Relaxed point defects in BaSrO4 (C2/m)

Each is one defect in a periodic cell, named by the atoms that it adds and removes. Nearby atoms may have rearranged, and its site needn't be the most stable one. Unless it was free, the lattice is the bulk crystal's, which may come from another functional.

One Ba vacancy (Ba7O32Sr8, charge -2), relaxed in r2SCAN:
47
Lattice="-6.502 -5.1959 -5.4871 -6.502 5.1959 -5.4871 6.874 -5.1959 -5.2629" pbc="T T T"
O -5.424 -5.21 -13.461
O -5.73 -2.611 -11.392
O -2.47 -5.196 -11.301
O -0.365 -7.782 -10.774
Ba -3.015 -7.737 -10.82
Ba -3.011 -2.656 -10.811
O -0.376 -2.656 -10.757
O -3.77 -0.014 -10.819
O -2.275 0 -10.792
O -6.837 -2.606 -10.376
O -3.575 -5.197 -10.294
Sr -9.707 0.014 -8.473
Sr 0.333 -8.021 -8.374
Sr 0.357 -2.37 -8.366
Sr -3.002 0.023 -8.365
O -5.702 -5.203 -8.238
O -9.01 -2.498 -8.241
O -9.007 2.548 -8.234
O -2.325 -7.65 -8.112
O -0.443 -5.547 -8.139
O 0.933 -4.913 -8.111
O -2.33 -2.78 -8.117
O -3.799 -2.419 -8.133
O -7.058 -0.29 -8.137
O -5.682 0.344 -8.108
O -3.804 2.451 -8.132
O 2.876 -7.747 -8.013
O 2.883 -2.701 -8.01
O -0.423 0.006 -8.01
Sr -3.123 -5.222 -7.886
Sr -6.486 -2.831 -7.885
Sr -6.465 2.823 -7.874
Sr 3.583 -5.213 -7.776
O -2.553 0.001 -5.955
O 0.711 -2.592 -5.874
O -3.853 -5.202 -5.456
O -5.75 -2.543 -5.492
Ba -6.5 -0.001 -5.492
O -5.761 2.583 -5.474
O -2.358 -5.189 -5.43
Ba 0.185 -5.196 -5.381
Ba -3.108 -2.546 -5.438
Ba 0.187 -0.005 -5.38
Ba -3.114 2.541 -5.426
O -0.395 -2.587 -4.857
O -3.658 -0.001 -4.948
O -0.701 0.013 -2.787

One interstitial Sr atom (Ba8O32Sr9, charge +2), loosely relaxed in r2SCAN:
49
Lattice="-6.502 -5.1959 -5.4871 -6.502 5.1959 -5.4871 6.874 -5.1959 -5.2629" pbc="T T T"
O -3.367 -7.352 -13.523
O -5.733 -5.248 -13.512
Sr -3.561 -4.832 -13.053
O -5.776 -2.591 -11.334
Ba -2.941 -7.804 -10.879
O -0.329 -7.811 -10.897
O -2.306 -5.185 -10.915
O -2.192 -0.022 -10.787
Ba -2.921 -2.576 -10.749
Ba 0.398 -0.09 -10.706
O -3.775 -5.171 -10.628
O -6.945 -2.531 -10.401
O -0.237 -2.615 -10.333
O -10.19 -0.029 -10.318
Sr -8.264 -0.989 -9.146
Sr 0.133 -7.795 -8.292
Sr -2.951 -5.184 -8.263
O -5.83 -0.442 -8.264
Sr -3.1 -0.1 -8.33
O -3.819 2.354 -8.262
O -2.377 -7.669 -8.163
O -9.014 -3.034 -8.214
O -9.164 2.497 -8.164
O -5.565 -5.259 -8.121
O -0.39 -5.296 -8.133
O 1.055 -4.886 -8.135
O -2.32 -2.681 -8.13
O -3.794 -2.623 -8.145
O -0.679 0.143 -8.063
O -6.951 0.538 -8.069
O 2.721 -7.658 -7.956
Sr 3.607 -5.346 -7.854
Sr -6.151 -2.918 -7.914
Sr 0.123 -2.55 -7.906
O -5.945 2.613 -5.986
O -2.643 -0.051 -5.93
O -2.543 -5.286 -5.797
Ba 0.388 -5.147 -5.598
Ba -3.398 2.43 -5.623
O 0.921 -2.485 -5.473
Ba -6.455 0.025 -5.514
O 2.842 -5.212 -5.383
O -5.742 -2.657 -5.403
Ba -3.143 -2.633 -5.398
O -0.554 -2.612 -5.409
Ba -0.023 0.098 -5.372
O -3.799 -0.068 -4.99
Sr 0.248 -2.421 -2.966
O -0.567 -0.069 -2.651

One interstitial O atom (Ba8O33Sr8, charge -2), loosely relaxed in r2SCAN:
49
Lattice="-6.502 -5.1959 -5.4871 -6.502 5.1959 -5.4871 6.874 -5.1959 -5.2629" pbc="T T T"
O -8.86 -2.804 -13.65
O -5.532 -5.543 -13.537
O -3.774 -2.7 -13.495
Sr -3.036 -5.219 -13.442
O -7.047 -2.767 -11.222
O -3.724 -5.19 -10.897
O -2.235 -5.196 -10.909
Ba -9.687 -2.519 -10.865
Ba -3.001 -2.621 -10.845
Ba -6.63 -0.073 -10.807
O -2.287 -0.072 -10.803
O -3.78 -0.035 -10.785
O -5.656 -2.605 -10.723
O -10.449 0.111 -10.617
O -0.284 -7.737 -10.44
O -0.34 -2.551 -10.253
O -8.201 -1.042 -9.252
Sr -3.066 -5.015 -8.412
Sr -6.733 -2.581 -8.357
Sr -2.862 -0.09 -8.284
O -5.696 -5.166 -8.238
O -2.279 -2.564 -8.166
O -3.782 -2.547 -8.216
O -6.319 0.086 -8.162
O -9.142 2.529 -8.233
O -0.549 -5.257 -8.077
O 0.942 -5.235 -8.053
O -0.42 0.193 -8.097
Sr 0.194 -7.722 -8.024
Sr 0.276 -2.753 -7.872
O 2.833 -2.589 -7.932
Sr 3.441 -5.413 -7.787
O -5 0.594 -7.637
O -2.805 -5.056 -6.072
O -5.906 -2.554 -5.996
O -2.579 -0.001 -5.799
O -5.964 2.67 -5.811
Ba -6.523 -5.158 -5.53
Ba -3.272 -2.563 -5.48
Ba -6.409 0.067 -5.517
O -0.621 -2.599 -5.372
Ba 0.112 -0.031 -5.403
O 0.863 -2.672 -5.318
Ba 3.517 -2.625 -5.298
O -3.76 0 -4.894
Sr 0.351 -2.583 -2.808
O 2.812 -2.121 -2.717
O -0.687 -0.166 -2.747
O -2.686 1.987 -2.494

One interstitial O atom (Ba8O33Sr8, charge -1, atomic moments summing to 0.9 μB), relaxed in r2SCAN:
49
Lattice="-6.502 -5.1959 -5.4871 -6.502 5.1959 -5.4871 6.874 -5.1959 -5.2629" pbc="T T T"
O -8.872 -2.78 -13.686
O -5.551 -5.452 -13.541
O -3.709 -2.68 -13.459
Sr -3.048 -5.22 -13.418
O -6.74 -2.656 -11.467
Ba -9.667 -2.576 -10.978
O -3.737 -5.189 -10.892
O -2.246 -5.213 -10.876
O -0.404 -7.73 -10.828
Ba -3.001 -2.628 -10.816
Ba -6.534 -0.14 -10.786
O -3.767 -0.039 -10.833
O -10.377 0.056 -10.608
O -5.699 -2.648 -10.402
O -0.283 -2.559 -10.239
O -8.215 -1.404 -9.144
Sr -3.042 -5.045 -8.367
Sr 0.191 -7.716 -8.322
Sr -2.914 -0.074 -8.304
O -5.717 -5.188 -8.173
O -3.816 -2.573 -8.158
O -9.075 2.507 -8.194
O -0.527 -5.245 -8.092
O -2.319 -2.552 -8.146
O -6.56 0.071 -8.112
O -0.468 0.189 -8.132
O 0.961 -5.208 -7.998
Sr -6.461 -2.597 -8.042
O 2.687 -2.515 -7.971
Sr 3.504 -5.399 -7.815
Sr 0.198 -2.704 -7.834
O -5.163 0.528 -7.828
O -2.671 -5.111 -5.992
O -5.971 2.661 -5.887
O -2.576 -0.017 -5.842
O -5.799 -2.564 -5.522
Ba -6.398 0.121 -5.492
Ba -6.499 5.167 -5.499
Ba -3.208 -2.584 -5.443
Ba 0.103 0.046 -5.41
O 4.226 -5.236 -5.35
O 0.854 -2.662 -5.333
O -0.624 -2.613 -5.336
Ba 3.47 -2.61 -5.332
O -3.75 -0.007 -4.928
Sr 0.249 -2.55 -2.855
O 2.77 -2.151 -2.746
O -0.72 0.037 -2.746
O -2.828 2.154 -2.684
